Relaxed structures from a DFT study of MoBr4 adsorbed on Mo(110) precovered with 5.3 I per nm²

They can include metastable forms and reference structures, such as a clean host or a free molecule. Learned potentials proposed many of the starting structures, and made any amorphous part.

A slab (Br4I6Mo65), relaxed in rev-vdW-DF2 with the first 32 atoms held:
75
Lattice="10.9074 0 0 -3.6358 10.2836 0 0 0 25" pbc="T T F"
Mo 0 0 6
Mo 2.727 0 6
Mo 5.454 0 6
Mo 8.181 0 6
Mo -0.909 2.571 6
Mo 1.818 2.571 6
Mo 4.545 2.571 6
Mo 7.272 2.571 6
Mo -1.818 5.142 6
Mo 0.909 5.142 6
Mo 3.636 5.142 6
Mo 6.363 5.142 6
Mo -2.727 7.713 6
Mo 0 7.713 6
Mo 2.727 7.713 6
Mo 5.454 7.713 6
Mo 0.909 1.285 8.226
Mo 3.636 1.285 8.226
Mo 6.363 1.285 8.226
Mo 9.089 1.285 8.226
Mo 0 3.856 8.226
Mo 2.727 3.856 8.226
Mo 5.454 3.856 8.226
Mo 8.181 3.856 8.226
Mo -0.909 6.427 8.226
Mo 1.818 6.427 8.226
Mo 4.545 6.427 8.226
Mo 7.272 6.427 8.226
Mo -1.818 8.998 8.226
Mo 0.909 8.998 8.226
Mo 3.636 8.998 8.226
Mo 6.363 8.998 8.226
Mo 4.568 2.569 10.443
Mo 7.273 2.57 10.414
Mo 9.973 2.574 10.438
Mo 9.08 5.148 10.413
Mo 1.826 10.277 10.415
Mo 2.724 -0.001 10.468
Mo 8.152 0.01 10.451
Mo 1.819 2.572 10.463
Mo 0.914 5.143 10.467
Mo 6.391 5.133 10.451
Mo 3.612 5.153 10.51
Mo -0.001 7.713 10.464
Mo 2.735 7.71 10.498
Mo 5.453 7.712 10.484
Mo 8.172 7.715 10.497
Mo -3.614 10.272 10.503
Mo -0.904 6.465 12.503
Mo 0.898 8.962 12.505
Mo 0.856 1.339 12.588
Mo 3.615 1.262 12.578
Mo 6.344 1.266 12.636
Mo 2.784 3.809 12.615
Mo 0.021 3.879 12.567
Mo 8.198 3.878 12.641
Mo 4.64 6.359 12.569
Mo 6.265 9.068 12.563
Mo 9.074 1.335 12.677
Mo 5.479 3.807 12.669
Mo 7.293 6.434 12.729
Mo 3.616 8.991 12.733
Mo 1.785 6.419 12.963
Mo -1.792 9.008 12.962
Mo 7.308 2.545 14.827
I -0.006 7.722 14.904
Br 6.216 0.208 15.016
I 2.264 0.8 14.987
I 1.291 4.337 14.995
Br 8.365 4.902 15.032
I 3.69 7.226 14.994
I 7.194 8.201 14.995
Br 9.539 1.341 15.216
I 4.933 3.764 15.368
Br 7.356 2.521 17.473

A slab (Br4I6Mo65, net moment 0.7 μB), relaxed in rev-vdW-DF2 with the first 32 atoms held:
75
Lattice="10.9074 0 0 -3.6358 10.2836 0 0 0 25" pbc="T T F"
Mo 0 0 6
Mo 2.727 0 6
Mo 5.454 0 6
Mo 8.181 0 6
Mo -0.909 2.571 6
Mo 1.818 2.571 6
Mo 4.545 2.571 6
Mo 7.272 2.571 6
Mo -1.818 5.142 6
Mo 0.909 5.142 6
Mo 3.636 5.142 6
Mo 6.363 5.142 6
Mo -2.727 7.713 6
Mo 0 7.713 6
Mo 2.727 7.713 6
Mo 5.454 7.713 6
Mo 0.909 1.285 8.226
Mo 3.636 1.285 8.226
Mo 6.363 1.285 8.226
Mo 9.089 1.285 8.226
Mo 0 3.856 8.226
Mo 2.727 3.856 8.226
Mo 5.454 3.856 8.226
Mo 8.181 3.856 8.226
Mo -0.909 6.427 8.226
Mo 1.818 6.427 8.226
Mo 4.545 6.427 8.226
Mo 7.272 6.427 8.226
Mo -1.818 8.998 8.226
Mo 0.909 8.998 8.226
Mo 3.636 8.998 8.226
Mo 6.363 8.998 8.226
Mo 5.447 0.008 10.421
Mo -1.809 5.135 10.413
Mo 0.881 5.154 10.45
Mo -2.701 7.71 10.439
Mo -0.001 7.713 10.414
Mo 2.705 7.716 10.439
Mo 8.18 0.001 10.475
Mo 10.889 0.011 10.502
Mo -0.901 2.568 10.5
Mo 1.818 2.57 10.481
Mo 4.538 2.572 10.503
Mo 7.271 2.57 10.466
Mo 3.656 5.131 10.499
Mo 6.362 5.141 10.466
Mo 5.451 7.715 10.462
Mo -0.884 10.273 10.451
Mo 6.376 1.321 12.525
Mo 8.168 3.823 12.502
Mo 1.013 1.212 12.561
Mo 2.628 3.932 12.555
Mo -0.928 6.402 12.624
Mo 7.253 6.405 12.58
Mo 4.492 6.482 12.58
Mo 6.418 8.946 12.576
Mo 0.909 8.996 12.61
Mo 3.653 9.021 12.6
Mo 3.659 1.295 12.745
Mo -0.022 3.849 12.731
Mo 1.804 6.473 12.691
Mo -1.804 8.946 12.702
Mo 9.063 1.274 12.963
Mo 5.482 3.872 12.962
Mo -0.002 7.678 14.85
I 7.31 2.614 14.914
I 0.092 2.072 14.994
I 3.552 3.126 14.993
Br -1.114 5.354 15.003
I 5.905 5.969 14.987
I 5.061 9.476 14.989
I 1.218 10.102 15.13
Br 2.225 6.474 15.239
Br -2.221 8.906 15.249
Br -0.031 7.618 17.484

A slab (Br4I6Mo65, net moment 0.5 μB), relaxed in rev-vdW-DF2 with the first 32 atoms held:
75
Lattice="10.9074 0 0 -3.6358 10.2836 0 0 0 25" pbc="T T F"
Mo 0 0 6
Mo 2.727 0 6
Mo 5.454 0 6
Mo 8.181 0 6
Mo -0.909 2.571 6
Mo 1.818 2.571 6
Mo 4.545 2.571 6
Mo 7.272 2.571 6
Mo -1.818 5.142 6
Mo 0.909 5.142 6
Mo 3.636 5.142 6
Mo 6.363 5.142 6
Mo -2.727 7.713 6
Mo 0 7.713 6
Mo 2.727 7.713 6
Mo 5.454 7.713 6
Mo 0.909 1.285 8.226
Mo 3.636 1.285 8.226
Mo 6.363 1.285 8.226
Mo 9.089 1.285 8.226
Mo 0 3.856 8.226
Mo 2.727 3.856 8.226
Mo 5.454 3.856 8.226
Mo 8.181 3.856 8.226
Mo -0.909 6.427 8.226
Mo 1.818 6.427 8.226
Mo 4.545 6.427 8.226
Mo 7.272 6.427 8.226
Mo -1.818 8.998 8.226
Mo 0.909 8.998 8.226
Mo 3.636 8.998 8.226
Mo 6.363 8.998 8.226
Mo 4.568 2.57 10.444
Mo 7.273 2.57 10.414
Mo 9.973 2.574 10.438
Mo 9.08 5.148 10.413
Mo 1.826 10.278 10.415
Mo 2.725 -0.001 10.468
Mo 8.153 0.011 10.451
Mo 1.819 2.572 10.463
Mo 0.914 5.143 10.467
Mo 6.391 5.132 10.451
Mo 3.613 5.153 10.511
Mo -0.001 7.713 10.464
Mo 2.735 7.71 10.498
Mo 5.453 7.712 10.483
Mo 8.172 7.715 10.496
Mo -3.615 10.272 10.503
Mo -0.903 6.466 12.502
Mo 0.897 8.963 12.504
Mo 0.857 1.339 12.586
Mo 3.615 1.262 12.579
Mo 6.346 1.266 12.635
Mo 2.782 3.81 12.612
Mo 0.022 3.878 12.569
Mo 8.196 3.878 12.639
Mo 4.641 6.36 12.568
Mo 6.266 9.067 12.562
Mo 9.073 1.337 12.682
Mo 5.48 3.804 12.677
Mo 7.293 6.434 12.727
Mo 3.615 8.992 12.729
Mo 1.786 6.42 12.963
Mo -1.792 9.008 12.962
Mo 7.313 2.547 14.844
I -0.006 7.722 14.903
Br 6.201 0.223 15.02
I 2.26 0.801 14.987
I 1.299 4.338 14.995
Br 8.385 4.892 15.033
I 3.691 7.234 14.993
I 7.194 8.194 14.994
Br 9.541 1.336 15.219
I 4.941 3.773 15.38
Br 7.373 2.525 17.487

A slab (Br4I6Mo65, net moment 0.5 μB), relaxed in rev-vdW-DF2 with the first 32 atoms held:
75
Lattice="10.9074 0 0 -3.6358 10.2836 0 0 0 25" pbc="T T F"
Mo 0 0 6
Mo 2.727 0 6
Mo 5.454 0 6
Mo 8.181 0 6
Mo -0.909 2.571 6
Mo 1.818 2.571 6
Mo 4.545 2.571 6
Mo 7.272 2.571 6
Mo -1.818 5.142 6
Mo 0.909 5.142 6
Mo 3.636 5.142 6
Mo 6.363 5.142 6
Mo -2.727 7.713 6
Mo 0 7.713 6
Mo 2.727 7.713 6
Mo 5.454 7.713 6
Mo 0.909 1.285 8.226
Mo 3.636 1.285 8.226
Mo 6.363 1.285 8.226
Mo 9.089 1.285 8.226
Mo 0 3.856 8.226
Mo 2.727 3.856 8.226
Mo 5.454 3.856 8.226
Mo 8.181 3.856 8.226
Mo -0.909 6.427 8.226
Mo 1.818 6.427 8.226
Mo 4.545 6.427 8.226
Mo 7.272 6.427 8.226
Mo -1.818 8.998 8.226
Mo 0.909 8.998 8.226
Mo 3.636 8.998 8.226
Mo 6.363 8.998 8.226
Mo 8.179 0.001 10.414
Mo 10.884 0.001 10.444
Mo 9.99 2.576 10.415
Mo 2.736 7.707 10.413
Mo 1.844 10.281 10.438
Mo 1.82 2.571 10.468
Mo 4.524 2.582 10.503
Mo 7.3 2.56 10.451
Mo 0.91 5.142 10.464
Mo 3.644 5.139 10.496
Mo 6.364 5.143 10.483
Mo 9.081 5.144 10.499
Mo -2.704 7.702 10.511
Mo -0.005 7.712 10.467
Mo 5.426 7.723 10.451
Mo -0.91 10.283 10.463
Mo 0.012 3.891 12.504
Mo 1.812 6.388 12.502
Mo 3.688 1.231 12.586
Mo 0.93 1.309 12.579
Mo 9.107 1.305 12.634
Mo 5.551 3.788 12.562
Mo 7.175 6.494 12.568
Mo -1.874 9.045 12.612
Mo 0.888 8.977 12.569
Mo 3.62 8.976 12.64
Mo 6.379 1.234 12.682
Mo 8.201 3.863 12.73
Mo 4.524 6.42 12.724
Mo 6.336 9.05 12.677
Mo 2.702 3.847 12.961
Mo -0.877 6.435 12.964
Mo 8.141 0.027 14.844
I 0.914 5.133 14.903
I 2.285 1.771 14.988
Br 9.251 2.352 15.017
I 4.622 4.663 14.994
I 8.126 5.623 14.993
Br 3.429 7.968 15.036
I -0.389 8.518 14.995
Br 5.913 1.239 15.221
I 6.877 9.085 15.379
Br 8.086 0.054 17.486

A slab (I6Mo64), relaxed in rev-vdW-DF2 with the first 32 atoms held:
70
Lattice="10.9074 0 0 -3.6358 10.2836 0 0 0 25" pbc="T T F"
Mo 0 0 6
Mo 2.727 0 6
Mo 5.454 0 6
Mo 8.181 0 6
Mo -0.909 2.571 6
Mo 1.818 2.571 6
Mo 4.545 2.571 6
Mo 7.272 2.571 6
Mo -1.818 5.142 6
Mo 0.909 5.142 6
Mo 3.636 5.142 6
Mo 6.363 5.142 6
Mo -2.727 7.713 6
Mo 0 7.713 6
Mo 2.727 7.713 6
Mo 5.454 7.713 6
Mo 0.909 1.285 8.226
Mo 3.636 1.285 8.226
Mo 6.363 1.285 8.226
Mo 9.089 1.285 8.226
Mo 0 3.856 8.226
Mo 2.727 3.856 8.226
Mo 5.454 3.856 8.226
Mo 8.181 3.856 8.226
Mo -0.909 6.427 8.226
Mo 1.818 6.427 8.226
Mo 4.545 6.427 8.226
Mo 7.272 6.427 8.226
Mo -1.818 8.998 8.226
Mo 0.909 8.998 8.226
Mo 3.636 8.998 8.226
Mo 6.363 8.998 8.226
Mo -1.811 5.147 10.406
Mo 0.906 5.159 10.443
Mo -2.711 7.715 10.445
Mo -0.002 7.713 10.447
Mo 2.709 7.709 10.443
Mo -0.906 10.267 10.445
Mo 1.816 10.274 10.407
Mo 10.884 0.016 10.5
Mo -0.909 2.579 10.483
Mo 1.817 2.57 10.473
Mo 4.545 2.563 10.483
Mo 7.27 2.571 10.461
Mo 3.659 5.124 10.503
Mo 6.37 5.143 10.482
Mo 5.454 7.714 10.473
Mo 4.536 10.28 10.483
Mo 6.367 1.287 12.534
Mo 8.18 3.851 12.534
Mo 0.988 1.219 12.583
Mo 3.671 1.283 12.633
Mo -0.039 3.877 12.647
Mo 2.651 3.923 12.579
Mo -0.904 6.4 12.583
Mo 1.839 6.413 12.633
Mo 7.287 6.393 12.634
Mo 4.455 6.476 12.579
Mo 6.45 8.944 12.583
Mo 0.935 9 12.582
Mo 3.603 9.027 12.648
Mo -1.846 9.017 12.652
Mo 9.061 1.304 12.936
Mo 5.487 3.832 12.955
I 7.273 2.569 14.904
I -0.37 7.975 14.901
I 0.02 2.303 14.972
I 3.617 2.839 14.973
I 5.799 5.923 14.972
I 5.108 9.492 14.973
